Relaxed structures: Pm-3m BaMoO3(100) on P3121 Te(10-10)

10 cells of BaMoO3(100) on 6 of Te(10-10), with [012] along [1-210]; the film is strained by −0.9% and −0.9% in the plane and +0.9% along its normal. The learned potential PET-MAD placed the film on the substrate, for up to three pairs of terminations. DFT then relaxed up to 6 Å on each side of the interface, with the rest of the substrate held and the rest of the film rigid, and the same atoms of each slab alone.

The strained slab of Pm-3m BaMoO3(100) alone (30 Ba, 30 Mo and 90 O atoms), relaxed in r2SCAN+rVV10:
150
Lattice="8.9331 0 0 0 17.851 0 0 0 24" pbc="T T F"
Mo 0.689 0.02 7.039
O 5.157 0.021 6.955
O 7.836 0.912 6.959
O 1.584 1.806 6.955
Mo 6.049 1.805 7.039
O 4.263 2.698 6.959
Mo 2.475 3.59 7.039
O 6.944 3.591 6.955
O 0.689 4.483 6.959
O 3.37 5.376 6.955
Mo 7.835 5.375 7.039
O 6.049 6.268 6.959
Mo 4.262 7.16 7.039
O 8.73 7.161 6.955
O 2.476 8.053 6.959
Mo 0.689 8.945 7.039
O 5.157 8.946 6.955
O 7.836 9.838 6.959
O 1.583 10.731 6.955
Mo 6.049 10.73 7.039
O 4.263 11.623 6.959
Mo 2.475 12.515 7.039
O 6.944 12.516 6.955
O 0.689 13.408 6.959
O 3.37 14.301 6.955
Mo 7.835 14.3 7.039
O 6.049 15.193 6.959
Mo 4.262 16.085 7.039
O 8.73 16.087 6.955
O 2.476 16.979 6.959
Ba 3.369 0.913 8.912
Ba 8.729 2.698 8.912
Ba 5.156 4.483 8.912
Ba 1.583 6.268 8.912
Ba 6.942 8.053 8.912
Ba 3.369 9.838 8.911
Ba 8.729 11.623 8.912
Ba 5.156 13.408 8.912
Ba 1.583 15.194 8.912
Ba 6.942 16.979 8.912
O 0.69 0.02 8.996
O 6.05 1.805 8.996
O 2.476 3.59 8.996
O 7.836 5.375 8.996
O 4.263 7.161 8.996
O 0.69 8.946 8.996
O 6.05 10.731 8.996
O 2.476 12.516 8.996
O 7.836 14.301 8.996
O 4.263 16.086 8.996
Mo 0.689 0.02 11.016
O 5.156 0.02 11
O 7.836 0.912 11.001
O 1.583 1.805 11
Mo 6.049 1.805 11.016
O 4.263 2.697 11.001
Mo 2.476 3.59 11.016
O 6.943 3.59 11
O 0.689 4.482 11.001
O 3.37 5.375 11
Mo 7.836 5.375 11.016
O 6.049 6.267 11.001
Mo 4.263 7.16 11.016
O 8.73 7.16 11
O 2.476 8.053 11.001
Mo 0.69 8.945 11.016
O 5.156 8.945 11
O 7.836 9.838 11.001
O 1.583 10.73 11
Mo 6.049 10.73 11.016
O 4.263 11.623 11.001
Mo 2.476 12.515 11.016
O 6.943 12.515 11
O 0.689 13.408 11.001
O 3.37 14.301 11
Mo 7.836 14.301 11.016
O 6.049 15.193 11.001
Mo 4.263 16.086 11.016
O 8.73 16.086 11
O 2.476 16.978 11.001
O 0.691 0.021 12.999
Ba 3.367 0.91 13.002
O 6.051 1.806 12.999
Ba 8.727 2.696 13.002
O 2.477 3.591 12.999
Ba 5.154 4.481 13.002
O 7.837 5.376 12.999
Ba 1.581 6.266 13.002
O 4.264 7.161 12.999
Ba 6.941 8.051 13.002
O 0.691 8.946 12.999
Ba 3.367 9.836 13.002
O 6.051 10.731 12.999
Ba 8.727 11.621 13.002
O 2.477 12.517 12.999
Ba 5.154 13.406 13.002
O 7.837 14.302 12.999
Ba 1.581 15.191 13.002
O 4.264 16.087 12.999
Ba 6.941 16.976 13.002
Mo 0.69 0.019 15.047
Mo 6.05 1.804 15.047
Mo 2.476 3.589 15.047
Mo 7.836 5.374 15.047
Mo 4.263 7.159 15.047
Mo 0.69 8.944 15.047
Mo 6.05 10.729 15.047
Mo 2.476 12.515 15.047
Mo 7.836 14.3 15.047
Mo 4.263 16.085 15.047
O 5.158 0.018 15.067
O 7.837 0.911 15.066
O 1.585 1.803 15.067
O 4.263 2.696 15.066
O 6.944 3.588 15.067
O 0.69 4.481 15.066
O 3.371 5.373 15.067
O 6.05 6.266 15.066
O 8.731 7.158 15.067
O 2.477 8.051 15.066
O 5.158 8.943 15.067
O 7.837 9.836 15.066
O 1.585 10.728 15.067
O 4.263 11.621 15.066
O 6.944 12.513 15.067
O 0.69 13.406 15.066
O 3.371 14.299 15.067
O 6.05 15.191 15.066
O 8.731 16.084 15.067
O 2.477 16.977 15.066
Ba 3.37 0.913 17.008
Ba 8.73 2.698 17.008
Ba 5.157 4.483 17.008
Ba 1.584 6.268 17.008
Ba 6.944 8.053 17.008
Ba 3.37 9.839 17.008
Ba 8.73 11.624 17.008
Ba 5.157 13.409 17.008
Ba 1.584 15.194 17.008
Ba 6.944 16.979 17.008
O 0.692 0.016 17.074
O 6.052 1.801 17.074
O 2.479 3.586 17.074
O 7.838 5.371 17.074
O 4.265 7.156 17.074
O 0.692 8.941 17.074
O 6.052 10.726 17.074
O 2.479 12.512 17.074
O 7.838 14.297 17.074
O 4.265 16.082 17.074

The interface (30 Ba, 30 Mo, 90 O and 108 Te atoms), relaxed in r2SCAN+rVV10:
258
Lattice="8.9331 0 0 0 17.851 0 0 0 48" pbc="T T F"
Te 2.749 5.838 6.763
Te 7.215 5.838 6.763
Te 2.749 11.788 6.763
Te 7.215 11.788 6.763
Te 2.749 17.738 6.763
Te 7.215 17.738 6.763
Te 1.069 1.902 7.675
Te 5.535 1.902 7.675
Te 1.069 7.852 7.675
Te 5.535 7.852 7.675
Te 1.069 13.802 7.675
Te 5.535 13.802 7.675
Te 2.817 3.876 8.787
Te 7.284 3.876 8.787
Te 2.817 9.826 8.787
Te 7.284 9.826 8.787
Te 2.817 15.777 8.787
Te 7.284 15.777 8.787
Te 0.573 5.936 10.683
Te 5.039 5.936 10.683
Te 0.573 11.886 10.683
Te 5.039 11.886 10.683
Te 0.573 17.837 10.683
Te 5.039 17.837 10.683
Te 3.282 1.983 11.697
Te 7.748 1.983 11.697
Te 3.282 7.934 11.697
Te 7.748 7.934 11.697
Te 3.282 13.884 11.697
Te 7.748 13.884 11.697
Te 0.592 3.967 12.723
Te 5.059 3.967 12.723
Te 0.592 9.917 12.723
Te 5.059 9.917 12.723
Te 0.592 15.868 12.723
Te 5.059 15.868 12.723
Te 2.826 0 14.539
Te 7.292 0 14.539
Te 2.826 5.95 14.539
Te 7.292 5.95 14.539
Te 2.826 11.901 14.539
Te 7.292 11.901 14.539
Te 1.048 1.983 15.565
Te 5.515 1.983 15.565
Te 1.048 7.934 15.565
Te 5.515 7.934 15.565
Te 1.048 13.884 15.565
Te 5.515 13.884 15.565
Te 2.826 3.967 16.591
Te 7.292 3.967 16.591
Te 2.826 9.917 16.591
Te 7.292 9.917 16.591
Te 2.826 15.868 16.591
Te 7.292 15.868 16.591
Te 0.592 0 18.407
Te 5.059 0 18.407
Te 0.592 5.95 18.407
Te 5.059 5.95 18.407
Te 0.592 11.901 18.407
Te 5.059 11.901 18.407
Te 3.282 1.983 19.433
Te 7.748 1.983 19.433
Te 3.282 7.934 19.433
Te 7.748 7.934 19.433
Te 3.282 13.884 19.433
Te 7.748 13.884 19.433
Te 0.592 3.967 20.459
Te 5.059 3.967 20.459
Te 0.592 9.917 20.459
Te 5.059 9.917 20.459
Te 0.592 15.868 20.459
Te 5.059 15.868 20.459
Te 2.826 0 22.275
Te 7.292 0 22.275
Te 2.826 5.95 22.275
Te 7.292 5.95 22.275
Te 2.826 11.901 22.275
Te 7.292 11.901 22.275
Te 1.048 1.983 23.301
Te 5.515 1.983 23.301
Te 1.048 7.934 23.301
Te 5.515 7.934 23.301
Te 1.048 13.884 23.301
Te 5.515 13.884 23.301
Te 2.881 9.876 24.233
Te 2.855 3.946 24.311
Te 7.265 3.981 24.325
Te 7.314 9.935 24.305
Te 2.848 15.944 24.371
Te 7.249 15.956 24.384
Te 5.1 11.956 25.89
Te 0.747 12.063 25.85
Te 8.921 0.218 26.014
Te 4.227 0.752 26.1
Te 0.709 5.94 26.298
Te 5.261 6.048 26.293
Te 6.736 1.865 27.141
Te 3.356 13.776 27.199
Te 7.679 13.857 27.182
Te 3.374 7.932 27.296
Te 7.915 7.983 27.271
Te 0.512 16 27.84
Te 0.836 10.088 27.916
Te 4.716 3.996 28.062
Te 5.074 10.081 28.071
Te 5.407 15.485 28.122
Te 0.372 4.158 28.371
Te 2.883 0.455 28.486
Ba 8.313 0.933 30.854
Ba 2.943 11.665 30.908
Ba 6.527 13.542 30.944
Ba 2.946 2.853 30.971
Ba 6.584 4.554 30.972
Ba 1.156 6.388 30.975
Ba 4.729 8.083 31.035
Ba 8.255 9.92 31.061
Ba 1.2 15.255 31.119
Ba 4.731 17.07 31.097
O 5.692 1.882 31.223
O 3.811 5.52 31.229
O 7.398 7.243 31.205
O 2.068 8.986 31.201
O 5.648 10.862 31.222
O 0.279 12.6 31.206
O 3.798 14.304 31.239
O 7.442 16.188 31.237
O 1.947 0.102 31.266
O 0.246 3.524 31.256
O 3.839 1.002 33.149
Mo 5.636 1.89 33.138
O 4.735 3.672 33.137
O 8.322 5.446 33.133
Mo 3.84 5.455 33.147
Mo 7.415 7.229 33.142
Mo 2.055 9.023 33.138
O 3.839 9.919 33.137
O 1.16 10.8 33.135
Mo 5.622 10.817 33.146
Mo 0.269 12.583 33.142
Mo 2.043 0.111 33.169
O 6.524 0.099 33.175
O 1.16 1.878 33.226
O 7.411 2.774 33.201
Mo 0.267 3.648 33.162
O 2.049 4.559 33.151
O 5.631 6.341 33.162
O 2.95 7.243 33.181
O 0.264 8.13 33.151
O 6.51 9.021 33.151
O 7.42 11.695 33.167
O 4.736 12.584 33.181
O 2.051 13.469 33.187
Mo 3.846 14.352 33.155
O 8.309 14.374 33.156
O 5.633 15.254 33.151
O 2.949 16.16 33.157
Mo 7.416 16.164 33.156
O 0.264 17.051 33.208
O 2.068 0.092 35.214
Ba 8.3 0.986 35.18
O 5.619 1.883 35.206
Ba 2.955 2.777 35.177
O 0.27 3.68 35.213
Ba 6.52 4.559 35.174
O 3.843 5.444 35.208
Ba 1.162 6.344 35.172
O 7.417 7.232 35.205
Ba 4.735 8.13 35.176
O 2.053 9.027 35.204
Ba 8.306 9.909 35.178
O 5.624 10.799 35.209
Ba 2.945 11.691 35.176
O 0.266 12.583 35.206
Ba 6.526 13.48 35.176
O 3.847 14.376 35.21
Ba 1.163 15.263 35.186
O 7.408 16.153 35.21
Ba 4.735 17.053 35.177
Mo 2.054 0.093 37.189
O 6.521 0.094 37.208
O 3.841 0.986 37.206
O 1.161 1.879 37.208
Mo 5.628 1.879 37.189
O 7.414 2.771 37.206
Mo 0.268 3.664 37.189
O 4.735 3.664 37.208
O 2.054 4.557 37.206
Mo 3.841 5.449 37.189
O 8.308 5.449 37.208
O 5.627 6.342 37.206
O 2.948 7.235 37.208
Mo 7.414 7.234 37.189
O 0.268 8.127 37.206
Mo 2.054 9.019 37.189
O 6.521 9.02 37.208
O 3.841 9.912 37.206
O 1.161 10.805 37.208
Mo 5.628 10.804 37.189
O 7.414 11.697 37.206
Mo 0.268 12.589 37.189
O 4.735 12.59 37.208
O 2.054 13.482 37.206
Mo 3.841 14.374 37.189
O 8.308 14.375 37.208
O 5.627 15.267 37.206
O 2.948 16.16 37.208
Mo 7.414 16.159 37.189
O 0.268 17.052 37.206
O 2.055 0.097 39.237
O 5.628 1.882 39.237
O 0.268 3.667 39.237
O 3.841 5.452 39.237
O 7.415 7.237 39.237
O 2.055 9.022 39.237
O 5.628 10.807 39.237
O 0.268 12.592 39.237
O 3.841 14.377 39.237
O 7.415 16.162 39.237
Ba 8.306 0.985 39.292
Ba 2.946 2.77 39.292
Ba 6.519 4.555 39.292
Ba 1.159 6.34 39.292
Ba 4.732 8.126 39.292
Ba 8.306 9.911 39.292
Ba 2.946 11.696 39.292
Ba 6.519 13.481 39.292
Ba 1.159 15.266 39.292
Ba 4.732 17.051 39.292
Mo 2.057 0.089 41.179
Mo 5.63 1.875 41.179
Mo 0.27 3.66 41.179
Mo 3.843 5.445 41.179
Mo 7.417 7.23 41.179
Mo 2.057 9.015 41.179
Mo 5.63 10.8 41.179
Mo 0.27 12.585 41.179
Mo 3.843 14.37 41.179
Mo 7.417 16.155 41.179
O 6.519 0.096 41.266
O 3.841 0.985 41.265
O 1.16 1.881 41.266
O 7.414 2.77 41.265
O 4.733 3.666 41.266
O 2.054 4.555 41.265
O 8.306 5.451 41.266
O 5.627 6.34 41.265
O 2.946 7.236 41.266
O 0.267 8.125 41.265
O 6.519 9.021 41.266
O 3.841 9.91 41.265
O 1.16 10.806 41.266
O 7.414 11.695 41.265
O 4.733 12.591 41.266
O 2.054 13.48 41.265
O 8.306 14.377 41.266
O 5.627 15.265 41.265
O 2.946 16.162 41.266
O 0.267 17.05 41.265

The strained slab of Pm-3m BaMoO3(100) alone (30 Ba, 30 Mo and 90 O atoms), relaxed in r2SCAN+rVV10:
150
Lattice="8.9331 0 0 0 17.851 0 0 0 24" pbc="T T F"
O 2.038 0.077 6.944
O 5.612 1.862 6.944
O 0.252 3.647 6.944
O 3.825 5.432 6.944
O 7.398 7.217 6.944
O 2.038 9.002 6.944
O 5.612 10.787 6.944
O 0.252 12.572 6.944
O 3.825 14.357 6.944
O 7.398 16.143 6.944
Ba 8.291 0.97 6.996
Ba 2.932 2.755 6.996
Ba 6.505 4.54 6.996
Ba 1.145 6.325 6.996
Ba 4.718 8.11 6.996
Ba 8.291 9.895 6.996
Ba 2.932 11.68 6.996
Ba 6.505 13.465 6.996
Ba 1.145 15.25 6.996
Ba 4.718 17.035 6.996
Mo 2.038 0.077 8.961
O 6.505 0.077 8.953
O 3.825 0.97 8.958
O 1.145 1.862 8.953
Mo 5.611 1.862 8.961
O 7.398 2.755 8.958
Mo 0.251 3.647 8.961
O 4.718 3.647 8.953
O 2.038 4.54 8.958
Mo 3.825 5.432 8.961
O 8.291 5.432 8.953
O 5.611 6.325 8.958
O 2.932 7.218 8.953
Mo 7.398 7.218 8.961
O 0.252 8.11 8.958
Mo 2.038 9.003 8.961
O 6.505 9.003 8.953
O 3.825 9.895 8.958
O 1.145 10.788 8.953
Mo 5.611 10.788 8.961
O 7.398 11.68 8.958
Mo 0.251 12.573 8.961
O 4.718 12.573 8.953
O 2.038 13.465 8.958
Mo 3.825 14.358 8.961
O 8.291 14.358 8.953
O 5.611 15.25 8.958
O 2.932 16.143 8.953
Mo 7.398 16.143 8.961
O 0.252 17.035 8.958
O 2.038 0.078 11.019
Ba 8.291 0.97 11.009
O 5.611 1.863 11.019
Ba 2.931 2.755 11.009
O 0.251 3.648 11.019
Ba 6.504 4.54 11.009
O 3.825 5.433 11.019
Ba 1.145 6.325 11.009
O 7.398 7.218 11.019
Ba 4.718 8.11 11.009
O 2.038 9.003 11.019
Ba 8.291 9.896 11.009
O 5.611 10.788 11.019
Ba 2.931 11.681 11.009
O 0.251 12.573 11.019
Ba 6.504 13.466 11.009
O 3.825 14.358 11.019
Ba 1.145 15.251 11.009
O 7.398 16.144 11.019
Ba 4.718 17.036 11.009
Mo 2.038 0.078 12.997
O 6.505 0.079 13.016
O 3.825 0.971 13.014
O 1.145 1.864 13.016
Mo 5.611 1.863 12.997
O 7.398 2.756 13.014
Mo 0.251 3.648 12.997
O 4.718 3.649 13.016
O 2.038 4.541 13.014
Mo 3.825 5.433 12.997
O 8.292 5.434 13.016
O 5.611 6.326 13.014
O 2.932 7.219 13.016
Mo 7.398 7.218 12.997
O 0.251 8.111 13.014
Mo 2.038 9.004 12.997
O 6.505 9.004 13.016
O 3.825 9.896 13.014
O 1.145 10.789 13.016
Mo 5.611 10.789 12.997
O 7.398 11.681 13.014
Mo 0.251 12.574 12.997
O 4.718 12.574 13.016
O 2.038 13.467 13.014
Mo 3.825 14.359 12.997
O 8.292 14.36 13.016
O 5.611 15.252 13.014
O 2.932 16.145 13.016
Mo 7.398 16.144 12.997
O 0.251 17.037 13.014
O 2.038 0.081 15.045
O 5.612 1.866 15.045
O 0.252 3.651 15.045
O 3.825 5.436 15.045
O 7.398 7.221 15.045
O 2.038 9.007 15.045
O 5.612 10.792 15.045
O 0.252 12.577 15.045
O 3.825 14.362 15.045
O 7.398 16.147 15.045
Ba 8.29 0.97 15.1
Ba 2.93 2.755 15.1
Ba 6.503 4.54 15.1
Ba 1.143 6.325 15.1
Ba 4.716 8.11 15.1
Ba 8.29 9.895 15.1
Ba 2.93 11.68 15.1
Ba 6.503 13.465 15.1
Ba 1.143 15.251 15.1
Ba 4.716 17.036 15.1
Mo 2.04 0.074 16.987
Mo 5.614 1.859 16.987
Mo 0.254 3.644 16.987
Mo 3.827 5.429 16.987
Mo 7.4 7.214 16.987
Mo 2.04 9 16.987
Mo 5.614 10.785 16.987
Mo 0.254 12.57 16.987
Mo 3.827 14.355 16.987
Mo 7.4 16.14 16.987
O 6.503 0.08 17.074
O 3.824 0.969 17.073
O 1.143 1.865 17.074
O 7.397 2.754 17.073
O 4.717 3.651 17.074
O 2.038 4.539 17.073
O 8.29 5.436 17.074
O 5.611 6.324 17.073
O 2.93 7.221 17.074
O 0.251 8.11 17.073
O 6.503 9.006 17.074
O 3.824 9.895 17.073
O 1.143 10.791 17.074
O 7.397 11.68 17.073
O 4.717 12.576 17.074
O 2.038 13.465 17.073
O 8.29 14.361 17.074
O 5.611 15.25 17.073
O 2.93 16.146 17.074
O 0.251 17.035 17.073
